Relaxed structures: Si0.90625Ge0.09375/Si0.625Ge0.28125Sn0.09375 on Si0.75Ge0.25(001)

Each layer is strained to the substrate's lattice, and an alloy is one quasirandom cell.

Bulk Si0.625Ge0.28125Sn0.09375, strained in its (001) plane (9 Ge, 20 Si and 3 Sn atoms), relaxed in r2SCAN+rVV10:
32
Lattice="7.7584 0 0 0 7.7584 0 0 0 11.3438" pbc="T T T"
Si 3.877 3.919 0.708
Ge 3.882 7.712 0.703
Ge 0.002 0.004 0.939
Si 0.004 3.875 0.946
Si 5.761 3.879 2.149
Si 5.76 0.004 2.188
Si 2 3.907 2.169
Si 2.002 7.733 2.208
Si 5.676 1.949 3.472
Si 2.078 1.951 3.479
Si 1.962 5.809 3.59
Ge 5.8 5.814 3.587
Si 3.884 1.949 4.945
Sn 7.749 1.947 4.936
Si 0.026 5.811 4.976
Si 3.855 5.812 4.97
Si 3.876 0.001 6.278
Si 3.899 3.881 6.3
Si 7.737 3.991 6.442
Si 0.005 7.647 6.422
Ge 1.992 0.004 7.745
Ge 1.989 3.874 7.737
Si 5.767 3.925 7.729
Ge 5.767 7.709 7.738
Si 2.027 1.945 9.126
Ge 5.739 1.971 9.104
Si 5.684 5.785 9.15
Ge 2.063 5.813 9.181
Ge 3.857 1.967 10.633
Si 3.906 5.788 10.639
Sn 0.025 1.966 10.653
Sn 7.724 5.792 10.659

A superlattice of the two layers (15 Ge, 77 Si and 4 Sn atoms), relaxed in r2SCAN:
96
Lattice="7.7584 0 0 0 7.7584 0 0 0 33.2801" pbc="T T T"
Si 3.878 0 0.659
Si 3.875 3.879 0.674
Si 0.006 3.984 0.741
Si 0.002 7.651 0.727
Si 1.955 7.743 2.038
Si 5.805 7.736 2.044
Si 1.955 3.893 2.057
Si 5.805 3.9 2.05
Si 1.938 1.932 3.383
Si 5.822 1.938 3.382
Si 1.964 5.826 3.41
Si 5.795 5.819 3.427
Si 0.003 1.934 4.739
Si 3.877 1.934 4.744
Si 0.01 5.823 4.743
Si 3.87 5.823 4.786
Si 0.005 0.002 6.104
Si 3.875 0.006 6.125
Si 0.03 3.876 6.082
Si 3.851 3.872 6.103
Si 1.933 0.008 7.477
Si 1.933 3.871 7.478
Ge 5.826 3.897 7.457
Si 5.826 7.742 7.456
Si 1.937 1.937 8.847
Si 1.915 5.821 8.818
Si 5.844 5.846 8.839
Ge 5.821 1.911 8.87
Si 0.03 1.933 10.23
Si 3.849 1.934 10.234
Si 0.005 5.827 10.205
Ge 3.876 5.827 10.207
Si 0.01 0 11.58
Si 3.869 0.021 11.607
Si 0.003 3.881 11.558
Si 3.876 3.86 11.585
Si 5.826 0.009 12.937
Si 1.931 3.88 12.923
Si 5.827 3.872 12.919
Si 1.931 0.001 12.954
Si 5.824 1.949 14.298
Si 1.934 1.952 14.292
Si 1.928 5.808 14.283
Si 5.829 5.811 14.271
Si 3.874 1.966 15.643
Si 3.879 5.791 15.598
Si 7.756 5.795 15.648
Si 0.005 1.966 15.651
Ge 0.006 0.003 17.033
Si 0.003 3.879 17.029
Si 3.876 3.906 16.994
Ge 3.872 7.73 16.994
Si 5.801 0 18.395
Si 1.955 3.902 18.377
Si 5.803 3.884 18.356
Si 1.956 7.739 18.429
Si 5.712 1.949 19.678
Si 2.042 1.954 19.7
Si 1.932 5.807 19.801
Ge 5.828 5.814 19.801
Si 3.887 1.95 21.131
Sn 7.745 1.948 21.191
Si 0.027 5.81 21.22
Si 3.854 5.812 21.161
Si 3.876 0.002 22.482
Si 3.9 3.88 22.506
Si 7.736 3.994 22.688
Si 0.005 7.644 22.665
Ge 2.001 0.005 23.974
Ge 1.997 3.874 23.967
Si 5.758 3.926 23.96
Ge 5.758 7.708 23.967
Ge 5.736 1.972 25.34
Si 2.031 1.945 25.363
Ge 2.066 5.813 25.42
Si 5.681 5.785 25.387
Sn 0.026 1.965 26.9
Ge 3.858 1.968 26.876
Si 3.909 5.787 26.882
Sn 7.722 5.792 26.907
Si 3.878 3.92 28.299
Ge 3.885 7.711 28.292
Ge 7.757 0.004 28.542
Si 0.005 3.875 28.545
Si 5.754 3.875 29.749
Si 5.751 0.006 29.796
Si 2.009 3.909 29.771
Si 2.011 7.73 29.804
Si 2.094 1.946 31.076
Si 5.662 1.951 31.087
Si 1.973 5.812 31.199
Ge 5.789 5.809 31.194
Sn 0.001 1.944 32.512
Si 3.875 1.946 32.58
Si 0.024 5.812 32.564
Si 3.857 5.812 32.606
